Relaxed surfaces of MgHgSeS (R3m)

Miller indices refer to the conventional cell with roughly a = 4.2 Å, c = 20.7 Å. A slab's termination, or an adsorbate's site, needn't be the most stable one. Unless it was free, the lattice is the bulk crystal's, which may come from another functional.

A (01-18) slab (7 Hg, 7 Mg, 7 S and 7 Se atoms), relaxed in r2SCAN+rVV10 with the first 12 atoms held:
28
Lattice="4.1723 0 0 0 11.7974 0 0 0 27.0155" pbc="T T F"
Hg 2.086 2.808 11.33
S 0 10.183 11.332
Se 0 4.401 11.498
Mg 2.086 8.838 11.516
S 2.086 7.231 13.417
Hg 0 11.654 13.415
Se 2.086 1.45 13.583
Mg 0 5.887 13.601
S 0 4.28 15.501
Hg 2.086 8.703 15.499
Mg 2.086 2.936 15.686
Se 0 10.296 15.668
Se 0 10.649 7.005
S 0 4.057 7.232
Hg 2.086 9.325 7.732
Mg 2.086 3.054 7.816
Hg 0 5.712 9.096
S 2.086 1.208 9.37
Se 2.086 7.346 9.388
Mg 0 11.701 9.352
S 2.086 1.349 17.555
Se 2.086 7.212 17.729
Mg 0 0.033 17.764
Hg 0 5.554 17.771
Mg 2.086 9.269 19.216
Hg 2.086 3.09 19.34
S 0 10.347 19.65
Se 0 4.352 20.147

A (11-20) slab (7 Hg, 7 Mg, 7 S and 7 Se atoms), relaxed in r2SCAN+rVV10:
28
Lattice="7.2207 0 0 -2.4109 6.8126 0 0 0 26.8369" pbc="T T F"
Se 2.357 6.014 6.718
S -0.267 2.406 7.303
Hg 1.823 3.645 7.465
Mg 6.905 0.069 7.774
Hg 1.18 6.727 8.976
Se 3.578 2.543 9.143
Mg 6.012 3.359 9.326
S -1.264 5.835 9.37
Se 2.437 5.932 11.227
Hg 2.239 3.275 11.292
S -0.167 2.416 11.378
Mg -2.327 6.759 11.412
Se 3.616 2.548 13.418
Mg -1.155 3.375 13.418
S -1.268 5.841 13.418
Hg 1.182 6.719 13.418
Mg -2.327 6.759 15.425
S -0.167 2.416 15.459
Hg 2.239 3.275 15.545
Se 2.437 5.932 15.61
Mg 6.012 3.359 17.511
S -1.264 5.835 17.467
Se 3.578 2.543 17.694
Hg 1.18 6.727 17.861
Mg 6.905 0.069 19.063
Hg 1.823 3.645 19.372
S -0.267 2.406 19.534
Se 2.357 6.014 20.119

A (01-18) slab (7 Hg, 7 Mg, 7 S and 7 Se atoms), relaxed in r2SCAN+rVV10 with the first 16 atoms held:
28
Lattice="4.1723 0 0 0 11.7974 0 0 0 29.1003" pbc="T T F"
S 2.086 7.231 11.332
Hg 0 11.654 11.33
Se 2.086 1.45 11.498
Mg 0 5.887 11.516
S 0 4.28 13.417
Hg 2.086 8.703 13.415
Mg 2.086 2.936 13.601
Se 0 10.296 13.583
S 2.086 1.329 15.501
Hg 0 5.752 15.499
Se 2.086 7.345 15.668
Mg 0 11.782 15.686
Hg 2.086 2.8 17.584
S 0 10.175 17.586
Se 0 4.394 17.753
Mg 2.086 8.831 17.771
Se 2.086 8.033 6.98
Hg 0 6.784 7.576
Se 0 4.662 9.156
Mg 2.086 8.996 9.45
S 0 10.195 9.372
Hg 2.086 3.309 9.821
Hg 0 0.131 19.271
S 2.086 7.447 19.677
Mg 0 6.265 19.839
Se 2.086 1.384 20.09
Mg 2.086 3.725 21.204
S 0 4.655 21.675

A (01-15) slab (6 Hg, 6 Mg, 6 S and 6 Se atoms), relaxed in r2SCAN+rVV10 with the first 11 atoms held:
24
Lattice="4.1723 0 0 2.0862 9.0886 0 0 0 29.5572" pbc="T T F"
Mg 4.172 3.811 11.572
Se 4.172 8.577 12.573
Hg 2.086 6.987 12.774
S 4.172 2.683 13.791
Mg 2.086 1.416 14.278
Se 2.086 6.183 15.279
Hg 4.172 4.593 15.48
S 2.086 0.289 16.497
Mg 2.086 8.111 16.985
Se 4.172 3.788 17.985
Hg 2.086 2.199 18.187
Se 2.086 4.391 6.856
Hg 4.172 3.322 7.879
S 4.172 7.265 8.459
Mg 2.086 6.114 8.827
Hg 2.086 0.138 9.833
Se 4.172 1.804 9.964
S 2.086 5.029 11.162
S 2.086 7.023 19.181
Mg 4.172 5.776 19.623
Hg 4.172 0.016 20.487
Se 2.086 1.427 21.032
Mg 2.086 3.876 21.736
S 4.172 4.992 21.898

A (11-23) slab (7 Hg, 7 Mg, 7 S and 7 Se atoms), relaxed in r2SCAN+rVV10 with the first 10 atoms held:
28
Lattice="7.2207 0 0 1.2054 7.1254 0 0 0 27.5277" pbc="T T F"
S 7.005 2.48 11.332
Hg 2.188 2.073 12.08
Se 3.587 4.279 12.389
Mg 6.014 3.869 13.144
S 7.005 6.144 13.327
Hg 2.188 5.738 14.074
Se 2.381 0.819 14.384
Mg 4.808 0.408 15.138
S 5.8 2.684 15.322
Hg 0.983 2.277 16.069
S 0.857 2.477 7.54
Hg 3.041 3.319 7.796
Se 4.992 4.795 7.88
Mg 7.072 3.965 9.215
Mg 1.099 0.888 9.282
S 1.089 6.026 9.692
Se 3.567 0.943 10.038
Hg 3.954 5.457 10.198
Mg 5.791 0.25 11.263
Se 2.224 4.596 16.389
Mg 4.712 4.218 16.98
S 5.938 6.325 17.23
Mg 3.556 0.883 18.436
Se 1.054 1.229 18.487
Hg 1.431 5.947 18.737
S 4.356 3.033 19.064
Hg 6.506 3.494 19.895
Se 1.208 4.611 20.849
